Relaxed structures from a DFT study of Hf on Si's site at the extrinsic stacking fault on (111) in Si (Fd-3m)

They can include metastable forms, forms that only their symmetry keeps from distorting, and reference structures, such as a clean host or a free molecule. Many lattices were held, and may come from another functional. Learned potentials proposed many of the starting structures, and made any amorphous part.

A periodic cell with the fault and a point defect at one site (1 Hf and 239 Si atoms), relaxed in r2SCAN:
240
Lattice="11.54 -6.6626 0 0 13.3252 0 0 0 31.4439" pbc="T T T"
Si 5.773 -3.333 2.344
Si 9.618 -3.332 2.342
Si 0.001 0 2.343
Si 3.847 0 2.343
Si 7.694 0 2.341
Si 1.923 3.331 2.342
Si 5.768 3.33 2.344
Si 9.617 3.332 2.343
Si 0.001 6.666 2.344
Si 3.847 6.663 2.341
Si 7.694 6.662 2.343
Si 1.924 9.995 2.343
Si 7.698 -4.444 3.133
Si 1.923 -1.11 3.131
Si 5.771 -1.111 3.128
Si 9.618 -1.11 3.128
Si 0.001 2.22 3.131
Si 3.844 2.219 3.133
Si 7.694 2.221 3.128
Si 1.924 5.553 3.128
Si 5.771 5.552 3.128
Si 9.618 5.553 3.131
Si 0.001 8.888 3.134
Si 3.848 8.884 3.128
Si 7.7 -4.445 5.493
Si 1.923 -1.11 5.489
Si 5.771 -1.111 5.485
Si 9.618 -1.11 5.485
Si 0.001 2.22 5.489
Si 3.841 2.217 5.493
Si 7.693 2.221 5.485
Si 1.923 5.553 5.485
Si 5.77 5.551 5.485
Si 9.618 5.553 5.49
Si 0.001 8.891 5.493
Si 3.848 8.884 5.485
Si 9.625 -5.556 6.287
Si 3.847 -2.22 6.273
Si 7.695 -2.222 6.27
Si 1.916 1.106 6.287
Si 5.769 1.11 6.27
Si 9.617 1.112 6.27
Si 0.001 4.441 6.273
Si 3.846 4.441 6.27
Si 7.694 4.442 6.273
Si 1.924 7.775 6.27
Si 5.772 7.772 6.27
Si 0.001 11.114 6.288
Si 3.846 -2.221 8.629
Si 7.694 -2.221 8.625
Si 5.77 1.11 8.625
Si 9.617 1.11 8.625
Si 0 4.441 8.629
Si 3.847 4.441 8.625
Si 7.694 4.442 8.629
Si 1.923 7.773 8.625
Si 5.77 7.773 8.625
Si 9.619 -5.554 8.653
Si 1.921 1.109 8.653
Si 0 11.106 8.653
Si 5.771 -3.332 9.41
Si 9.617 -3.328 9.42
Si 3.85 -0.002 9.42
Si 7.694 0 9.406
Si 1.924 3.334 9.42
Si 5.77 3.331 9.41
Si 9.615 3.329 9.42
Si 0 6.663 9.41
Si 3.847 6.662 9.406
Si 7.691 6.661 9.42
Si 1.926 9.992 9.42
Si 0 0 9.47
Si 9.606 -3.333 11.773
Si 3.852 0.008 11.773
Si 7.693 -0.001 11.756
Si 1.933 3.33 11.773
Si 5.776 3.333 11.762
Si 9.622 3.321 11.773
Si 0 6.654 11.762
Si 3.847 6.661 11.756
Si 7.688 6.67 11.773
Si 1.918 9.984 11.773
Si 5.764 9.996 11.762
Si 0 13.324 11.866
Si 7.684 -4.438 12.557
Si 5.776 -1.111 12.556
Si 9.613 -1.107 12.555
Si 3.856 2.225 12.558
Si 7.691 2.214 12.556
Si 0 2.289 12.625
Si 9.557 5.516 12.625
Si 1.928 5.555 12.556
Si 5.764 5.552 12.556
Si 0 8.871 12.558
Si 3.849 8.876 12.556
Si 1.983 12.179 12.625
Hf -0.001 13.321 14.706
Si 5.822 -1.127 14.923
Si 9.601 -1.061 14.923
Si 3.853 2.221 14.925
Si 7.656 2.179 14.924
Si 5.717 5.537 14.923
Si 1.938 5.601 14.923
Si 3.885 8.841 14.923
Si 0.001 8.875 14.926
Si 7.689 8.884 14.925
Si 0 2.517 14.991
Si 9.355 5.399 14.99
Si 2.184 12.062 14.991
Si 9.546 -3.246 15.74
Si 3.958 0.015 15.74
Si 7.693 -0.003 15.727
Si 9.577 3.223 15.74
Si 5.77 3.328 15.72
Si 1.994 3.416 15.74
Si 0 6.661 15.72
Si 3.846 6.66 15.727
Si 7.582 6.677 15.74
Si 1.964 9.886 15.74
Si 5.771 9.99 15.72
Si 0 13.322 17.625
Si 9.609 -3.339 18.079
Si 3.848 0.005 18.079
Si 7.694 -0.004 18.076
Si 1.932 3.323 18.079
Si 5.769 3.327 18.07
Si 9.625 3.323 18.08
Si 0 6.66 18.07
Si 3.847 6.659 18.076
Si 7.693 6.668 18.08
Si 1.916 9.985 18.079
Si 5.771 9.99 18.07
Si 1.846 1.062 18.742
Si 9.694 7.725 18.743
Si 0 11.19 18.743
Si 0 4.437 18.844
Si 7.694 4.438 18.845
Si 3.846 11.101 18.845
Si 7.69 -2.225 18.863
Si 5.772 1.109 18.863
Si 9.618 1.104 18.863
Si 3.85 4.438 18.863
Si 1.922 7.766 18.863
Si 5.768 7.772 18.863
Si 1.902 1.094 21.144
Si 9.638 7.757 21.144
Si 0 11.125 21.144
Si 7.693 -2.226 21.231
Si 5.769 1.107 21.231
Si 9.618 1.107 21.231
Si 0 4.438 21.217
Si 3.847 4.437 21.231
Si 7.693 4.437 21.218
Si 1.922 7.77 21.231
Si 5.771 7.769 21.231
Si 3.847 11.1 21.218
Si 9.621 -3.355 21.983
Si 3.828 0.003 21.983
Si 7.694 -0.004 22.016
Si 1.92 3.307 21.983
Si 5.772 3.329 22.013
Si 9.632 3.34 21.984
Si 0 6.656 22.013
Si 3.847 6.659 22.016
Si 7.713 6.665 21.984
Si 1.908 10.003 21.984
Si 5.768 9.991 22.013
Si 0 13.321 21.986
Si 9.618 -3.344 24.344
Si 3.838 0 24.344
Si 1.922 3.318 24.343
Si 9.624 3.334 24.344
Si 7.702 6.663 24.344
Si 1.916 9.996 24.344
Si 0 13.321 24.344
Si 7.693 -0.003 24.366
Si 5.772 3.329 24.364
Si 0 6.657 24.364
Si 3.847 6.659 24.366
Si 5.768 9.992 24.364
Si 5.763 -1.109 25.139
Si 9.617 -1.122 25.139
Si 0 2.213 25.138
Si 3.845 2.217 25.14
Si 7.701 2.222 25.139
Si 1.923 5.54 25.139
Si 5.778 5.553 25.139
Si 9.62 5.551 25.139
Si 0 8.882 25.14
Si 3.84 8.885 25.139
Si 7.695 8.879 25.14
Si 1.92 12.213 25.138
Si 5.767 -1.111 27.497
Si 9.617 -1.117 27.497
Si 0 2.218 27.496
Si 3.846 2.218 27.497
Si 7.697 2.221 27.497
Si 1.923 5.546 27.497
Si 5.774 5.552 27.497
Si 9.618 5.551 27.497
Si 0 8.882 27.498
Si 3.843 8.884 27.497
Si 7.694 8.881 27.497
Si 1.923 12.213 27.497
Si 7.692 -2.223 28.283
Si 1.923 1.108 28.285
Si 5.772 1.11 28.283
Si 9.618 1.106 28.283
Si 0 4.438 28.286
Si 3.849 4.44 28.282
Si 7.696 4.441 28.286
Si 1.923 7.769 28.283
Si 5.769 7.773 28.283
Si 9.618 7.771 28.285
Si 0 11.103 28.285
Si 3.845 11.104 28.286
Si 9.618 -5.553 30.642
Si 3.847 -2.222 30.644
Si 7.693 -2.222 30.641
Si 1.923 1.11 30.642
Si 5.771 1.11 30.641
Si 9.618 1.109 30.641
Si 0.001 4.441 30.644
Si 3.848 4.441 30.641
Si 7.694 4.441 30.644
Si 1.924 7.772 30.641
Si 5.77 7.773 30.641
Si 0.001 11.104 30.642
Si 5.772 -3.332 31.43
Si 9.617 -3.332 31.429
Si 0.001 0 31.429
Si 3.847 0 31.429
Si 7.694 -0.001 31.428
Si 1.924 3.331 31.429
Si 5.77 3.33 31.43
Si 9.618 3.33 31.429
Si 0.001 6.663 31.43
Si 3.847 6.662 31.428
Si 7.694 6.663 31.429
Si 1.924 9.993 31.429

A periodic cell with the fault and a point defect at one site (1 Hf and 239 Si atoms), relaxed in r2SCAN:
240
Lattice="11.54 -6.6626 0 0 13.3252 0 0 0 31.4439" pbc="T T T"
Si 9.614 -3.332 2.337
Si 0.001 0 2.333
Si 3.845 -0.001 2.338
Si 7.689 0 2.333
Si 11.538 -0.001 2.337
Si 1.922 3.33 2.337
Si 5.768 3.33 2.337
Si 9.616 3.33 2.337
Si 3.845 6.658 2.333
Si 7.693 6.662 2.337
Si 1.922 9.992 2.337
Si 5.769 9.992 2.337
Si 11.539 -4.443 3.119
Si 5.769 -1.112 3.119
Si 9.611 -1.109 3.114
Si 3.845 2.22 3.122
Si 7.692 2.22 3.119
Si 11.539 2.219 3.122
Si 1.922 5.551 3.119
Si 5.769 5.551 3.119
Si 9.62 5.553 3.114
Si 3.845 8.877 3.114
Si 7.692 8.882 3.122
Si 1.922 12.213 3.119
Si 11.538 -4.442 5.472
Si 5.768 -1.113 5.472
Si 9.608 -1.107 5.466
Si 3.845 2.219 5.477
Si 7.692 2.22 5.472
Si 11.538 2.219 5.477
Si 1.921 5.551 5.472
Si 5.769 5.551 5.472
Si 9.623 5.555 5.466
Si 3.845 8.873 5.466
Si 7.692 8.882 5.477
Si 1.922 12.212 5.472
Si 11.529 -2.217 6.241
Si 7.701 4.446 6.241
Si 3.845 11.092 6.241
Si 9.617 -5.553 6.259
Si 7.691 -2.221 6.259
Si 1.921 1.108 6.258
Si 5.77 1.108 6.258
Si 9.614 1.11 6.259
Si 3.845 4.442 6.258
Si 1.922 7.77 6.259
Si 5.769 7.77 6.259
Si 0 11.104 6.259
Si 9.617 -5.552 8.615
Si 7.689 -2.222 8.615
Si 11.522 -2.213 8.589
Si 1.92 1.108 8.612
Si 5.77 1.108 8.612
Si 9.613 1.111 8.615
Si 3.845 4.442 8.612
Si 7.709 4.45 8.589
Si 1.921 7.769 8.615
Si 5.769 7.769 8.615
Si 0.001 11.104 8.615
Si 3.845 11.084 8.589
Si 9.613 -3.33 9.396
Si -0.001 -0.001 9.402
Si 3.845 -0.028 9.365
Si 7.691 -0.001 9.402
Si 11.535 -0.001 9.396
Si 1.899 3.344 9.365
Si 5.792 3.344 9.365
Si 9.618 3.332 9.396
Si 3.845 6.66 9.402
Si 7.695 6.662 9.396
Si 1.923 9.989 9.396
Si 5.767 9.989 9.396
Si 3.845 -0.04 11.708
Si 1.888 3.349 11.708
Si 5.802 3.349 11.708
Si 9.612 -3.331 11.751
Si 7.692 -0.002 11.758
Si 11.535 -0.001 11.751
Si 9.617 3.332 11.751
Si 3.845 6.662 11.758
Si 7.694 6.663 11.751
Si 11.538 6.661 11.758
Si 1.921 9.99 11.751
Si 5.768 9.99 11.751
Si 3.845 2.22 12.317
Si 11.534 -4.44 12.542
Si 5.768 -1.117 12.542
Si 9.615 -1.112 12.545
Si 7.696 2.223 12.541
Si 11.538 2.219 12.543
Si 1.917 5.554 12.542
Si 5.774 5.553 12.541
Si 9.615 5.551 12.545
Si 3.845 8.883 12.545
Si 7.691 8.882 12.543
Si 1.922 12.208 12.542
Si 11.489 -4.443 14.918
Si 5.795 -1.156 14.917
Si 9.614 -1.111 14.92
Hf 3.846 2.218 14.891
Si 7.743 2.219 14.917
Si 1.896 5.596 14.918
Si 5.794 5.595 14.917
Si 9.616 5.551 14.92
Si -0.001 8.882 14.917
Si 3.845 8.882 14.92
Si 7.692 8.882 14.917
Si 1.896 12.17 14.918
Si 9.586 -3.326 15.712
Si 7.694 -0.002 15.712
Si 11.518 0.022 15.713
Si 9.645 3.336 15.712
Si 3.845 6.664 15.712
Si 7.712 6.684 15.712
Si 11.537 6.66 15.712
Si 1.913 9.964 15.712
Si 5.779 9.963 15.713
Si 3.846 -0.208 15.788
Si 1.746 3.433 15.787
Si 5.946 3.433 15.787
Si 9.614 -3.331 18.067
Si 3.846 -0.032 18.113
Si 7.696 -0.003 18.065
Si 11.537 0 18.067
Si 1.895 3.346 18.113
Si 5.796 3.346 18.113
Si 9.617 3.331 18.067
Si 3.846 6.666 18.065
Si 7.694 6.662 18.067
Si 11.535 6.66 18.065
Si 1.922 9.991 18.067
Si 5.768 9.992 18.067
Si 9.614 -5.551 18.855
Si 7.69 -2.223 18.856
Si 11.518 -2.21 18.892
Si 1.917 1.107 18.854
Si 5.773 1.107 18.854
Si 9.616 1.111 18.856
Si 3.845 4.446 18.854
Si 7.712 4.452 18.892
Si 1.92 7.772 18.856
Si 5.771 7.772 18.856
Si 0 11.102 18.855
Si 3.845 11.08 18.892
Si 9.617 -5.551 21.23
Si 7.689 -2.222 21.231
Si 1.92 1.108 21.229
Si 5.771 1.108 21.229
Si 9.614 1.112 21.231
Si 3.846 4.443 21.229
Si 1.921 7.77 21.231
Si 5.77 7.77 21.231
Si 0.001 11.103 21.23
Si 11.526 -2.214 21.255
Si 7.705 4.448 21.255
Si 3.845 11.088 21.256
Si 9.608 -3.333 22.028
Si 3.846 -0.004 22.016
Si 7.692 -0.001 22.018
Si 11.536 0.007 22.028
Si 1.92 3.332 22.016
Si 5.772 3.332 22.016
Si 9.623 3.329 22.027
Si 3.846 6.662 22.018
Si 7.695 6.669 22.027
Si 11.539 6.662 22.018
Si 1.917 9.987 22.028
Si 5.774 9.987 22.028
Si 9.612 -3.334 24.378
Si 3.845 -0.001 24.369
Si 7.692 -0.001 24.371
Si 11.538 0.003 24.378
Si 1.922 3.33 24.369
Si 5.768 3.33 24.369
Si 9.619 3.329 24.377
Si 3.845 6.662 24.371
Si 7.692 6.665 24.377
Si 11.539 6.662 24.371
Si 1.919 9.991 24.378
Si 5.772 9.99 24.378
Si 5.769 -1.111 25.153
Si 9.615 -1.111 25.155
Si -0.001 2.22 25.153
Si 3.845 2.22 25.152
Si 7.692 2.22 25.153
Si 11.539 2.22 25.165
Si 1.922 5.551 25.153
Si 5.769 5.551 25.153
Si 9.616 5.551 25.155
Si 3.846 8.882 25.155
Si 7.692 8.882 25.165
Si 1.922 12.214 25.153
Si 5.768 -1.111 27.507
Si 9.615 -1.112 27.509
Si -0.001 2.22 27.507
Si 3.845 2.22 27.505
Si 7.692 2.22 27.507
Si 11.539 2.22 27.515
Si 1.922 5.551 27.507
Si 5.769 5.551 27.507
Si 9.616 5.551 27.509
Si 3.845 8.882 27.509
Si 7.692 8.882 27.515
Si 1.922 12.214 27.507
Si 9.617 -5.553 28.292
Si 7.692 -2.221 28.293
Si 1.923 1.11 28.289
Si 5.768 1.11 28.289
Si 9.614 1.109 28.292
Si -0.001 4.441 28.291
Si 3.845 4.44 28.289
Si 7.692 4.441 28.291
Si 1.923 7.771 28.292
Si 5.768 7.771 28.292
Si -0.001 11.104 28.292
Si 3.845 11.103 28.291
Si 7.691 -2.222 30.645
Si 11.539 -2.222 30.645
Si 1.923 1.11 30.643
Si 5.767 1.11 30.643
Si 9.614 1.109 30.645
Si 3.845 4.439 30.643
Si 7.692 4.44 30.645
Si 1.922 7.771 30.645
Si 5.768 7.771 30.645
Si 9.616 7.772 30.645
Si -0.001 11.104 30.645
Si 3.845 11.103 30.645
Si 9.615 -3.332 31.428
Si 0.001 0 31.425
Si 3.845 -0.001 31.428
Si 7.69 0 31.425
Si 11.538 -0.001 31.427
Si 1.922 3.33 31.428
Si 5.769 3.33 31.427
Si 9.616 3.33 31.427
Si 3.845 6.659 31.425
Si 7.692 6.662 31.427
Si 1.922 9.992 31.428
Si 5.769 9.992 31.428

A periodic cell with the fault and a point defect at one site (1 Hf and 239 Si atoms), relaxed in r2SCAN:
240
Lattice="11.54 -6.6626 0 0 13.3252 0 0 0 31.4439" pbc="T T T"
Si 9.613 -3.332 2.332
Si 0.001 0.001 2.325
Si 3.844 -0.001 2.334
Si 7.687 0.001 2.325
Si 11.537 -0.001 2.332
Si 1.921 3.33 2.334
Si 5.767 3.33 2.334
Si 9.615 3.331 2.332
Si 3.844 6.657 2.325
Si 7.692 6.662 2.332
Si 1.921 9.992 2.332
Si 5.768 9.992 2.332
Si 11.537 -4.443 3.114
Si 5.768 -1.112 3.114
Si 9.608 -1.108 3.106
Si 3.845 2.22 3.121
Si 7.691 2.219 3.114
Si 11.538 2.22 3.118
Si 1.921 5.552 3.114
Si 5.768 5.552 3.114
Si 9.62 5.555 3.106
Si 3.844 8.876 3.106
Si 7.691 8.883 3.118
Si 1.921 12.214 3.114
Si 11.536 -4.442 5.468
Si 5.767 -1.113 5.467
Si 9.603 -1.105 5.456
Si 3.844 2.22 5.476
Si 7.692 2.221 5.467
Si 11.538 2.22 5.473
Si 1.919 5.552 5.467
Si 5.769 5.552 5.467
Si 9.626 5.558 5.456
Si 3.844 8.869 5.457
Si 7.691 8.882 5.473
Si 1.921 12.212 5.468
Si 11.523 -2.213 6.229
Si 7.706 4.449 6.229
Si 3.844 11.087 6.229
Si 9.616 -5.552 6.255
Si 7.689 -2.221 6.255
Si 1.919 1.108 6.256
Si 5.77 1.108 6.256
Si 9.613 1.111 6.255
Si 3.844 4.443 6.256
Si 1.921 7.77 6.255
Si 5.768 7.77 6.255
Si -0.001 11.104 6.255
Si 7.69 -2.222 8.612
Si 11.517 -2.21 8.574
Si 1.916 1.106 8.611
Si 5.773 1.106 8.611
Si 9.615 1.11 8.612
Si 3.844 4.447 8.611
Si 11.538 4.44 8.612
Si 7.711 4.452 8.574
Si 1.92 7.772 8.612
Si 5.769 7.772 8.612
Si 9.614 7.773 8.612
Si 3.844 11.08 8.574
Si 3.845 -0.032 9.347
Si 1.894 3.346 9.347
Si 5.795 3.346 9.347
Si 9.614 -3.332 9.396
Si 7.694 -0.003 9.4
Si 11.537 -0.001 9.396
Si 9.615 3.331 9.396
Si 3.845 6.665 9.4
Si 7.692 6.662 9.396
Si 11.535 6.66 9.4
Si 1.921 9.992 9.396
Si 5.768 9.992 9.396
Si 3.845 -0.205 11.676
Si 1.744 3.432 11.675
Si 5.946 3.432 11.675
Si 9.586 -3.327 11.754
Si 7.693 -0.003 11.755
Si 11.519 0.022 11.753
Si 9.643 3.335 11.753
Si 3.844 6.663 11.755
Si 7.71 6.683 11.753
Si 11.536 6.66 11.755
Si 1.912 9.965 11.754
Si 5.778 9.964 11.753
Si 11.488 -4.444 12.549
Si 5.794 -1.156 12.549
Si 9.615 -1.112 12.546
Si 7.741 2.219 12.549
Si 11.538 2.22 12.549
Si 1.896 5.594 12.548
Si 5.793 5.594 12.549
Si 9.615 5.551 12.546
Si 3.845 8.881 12.546
Si 7.691 8.882 12.549
Si 1.896 12.171 12.549
Hf 3.845 2.221 12.573
Si 11.534 -4.44 14.925
Si 5.768 -1.117 14.925
Si 9.616 -1.113 14.92
Si 7.696 2.222 14.925
Si 11.538 2.219 14.923
Si 1.917 5.552 14.925
Si 5.773 5.552 14.925
Si 9.615 5.55 14.92
Si 3.845 8.882 14.921
Si 7.692 8.881 14.923
Si 1.923 12.207 14.925
Si 3.845 2.219 15.147
Si 9.612 -3.332 15.714
Si 7.693 -0.003 15.708
Si 11.536 -0.001 15.714
Si 9.617 3.331 15.714
Si 3.845 6.661 15.708
Si 7.695 6.662 15.714
Si 11.538 6.66 15.708
Si 1.922 9.988 15.714
Si 5.768 9.989 15.714
Si 3.845 -0.04 15.757
Si 1.89 3.348 15.757
Si 5.801 3.348 15.758
Si 9.613 -3.331 18.067
Si 3.846 -0.029 18.099
Si 7.692 -0.002 18.063
Si 11.536 -0.001 18.067
Si 1.9 3.343 18.099
Si 5.792 3.343 18.099
Si 9.618 3.332 18.067
Si 3.846 6.66 18.063
Si 7.696 6.661 18.067
Si 1.924 9.989 18.067
Si 5.768 9.988 18.067
Si 0 13.324 18.063
Si 9.617 -5.552 18.852
Si 7.689 -2.223 18.852
Si 11.522 -2.213 18.877
Si 1.921 1.108 18.855
Si 5.771 1.108 18.855
Si 9.614 1.111 18.852
Si 3.846 4.441 18.855
Si 7.709 4.449 18.877
Si 1.921 7.768 18.852
Si 5.771 7.768 18.852
Si 0.002 11.102 18.852
Si 3.846 11.083 18.877
Si 9.617 -5.553 21.226
Si 7.691 -2.222 21.226
Si 11.531 -2.218 21.243
Si 1.921 1.108 21.228
Si 5.771 1.108 21.228
Si 9.615 1.11 21.226
Si 3.846 4.442 21.228
Si 7.701 4.445 21.243
Si 1.922 7.77 21.226
Si 5.77 7.77 21.226
Si 0.001 11.103 21.226
Si 3.846 11.093 21.243
Si 9.611 -3.334 22.02
Si 3.846 -0.003 22.014
Si 7.693 -0.002 22.015
Si 11.537 0.003 22.02
Si 1.921 3.331 22.014
Si 5.771 3.331 22.014
Si 9.621 3.329 22.02
Si 3.846 6.661 22.015
Si 7.694 6.666 22.02
Si 1.919 9.988 22.02
Si 5.772 9.988 22.02
Si -0.001 13.323 22.015
Si 9.613 -3.334 24.37
Si 3.845 -0.002 24.365
Si 7.692 -0.002 24.367
Si 11.538 0.001 24.37
Si 1.922 3.33 24.365
Si 5.769 3.33 24.365
Si 9.618 3.329 24.37
Si 3.845 6.661 24.367
Si 7.692 6.663 24.37
Si 11.538 6.661 24.367
Si 1.92 9.991 24.37
Si 5.771 9.991 24.37
Si 11.539 -4.443 25.149
Si 5.769 -1.112 25.149
Si 3.846 2.219 25.147
Si 7.692 2.219 25.149
Si 1.922 5.551 25.149
Si 5.769 5.551 25.149
Si 1.922 12.213 25.149
Si 9.616 -1.112 25.15
Si 11.539 2.219 25.156
Si 9.615 5.551 25.15
Si 3.845 8.882 25.15
Si 7.692 8.882 25.156
Si 11.538 -4.443 27.502
Si 5.768 -1.112 27.502
Si 9.615 -1.112 27.504
Si 3.845 2.219 27.5
Si 7.691 2.219 27.502
Si 11.538 2.219 27.507
Si 1.922 5.55 27.502
Si 5.768 5.55 27.502
Si 9.615 5.551 27.504
Si 3.845 8.882 27.504
Si 7.692 8.882 27.507
Si 1.922 12.213 27.502
Si 7.692 -2.222 28.286
Si 11.539 -2.222 28.286
Si 1.923 1.11 28.284
Si 5.767 1.11 28.284
Si 9.615 1.109 28.286
Si 3.845 4.439 28.284
Si 7.692 4.44 28.286
Si 11.539 4.441 28.286
Si 1.922 7.771 28.286
Si 5.768 7.771 28.286
Si 9.616 7.772 28.286
Si 3.845 11.103 28.286
Si 7.691 -2.222 30.639
Si 11.538 -2.222 30.64
Si 1.923 1.11 30.637
Si 5.766 1.11 30.637
Si 9.614 1.109 30.639
Si 3.845 4.439 30.637
Si 7.691 4.44 30.64
Si 11.538 4.441 30.639
Si 1.921 7.771 30.639
Si 5.768 7.771 30.639
Si 9.615 7.772 30.639
Si 3.845 11.103 30.64
Si 9.614 -3.333 31.422
Si 0 0 31.418
Si 3.845 -0.001 31.423
Si 7.689 0 31.418
Si 11.538 -0.001 31.422
Si 1.922 3.33 31.423
Si 5.768 3.33 31.423
Si 9.615 3.33 31.422
Si 3.845 6.659 31.418
Si 7.692 6.662 31.422
Si 1.921 9.992 31.422
Si 5.768 9.992 31.422
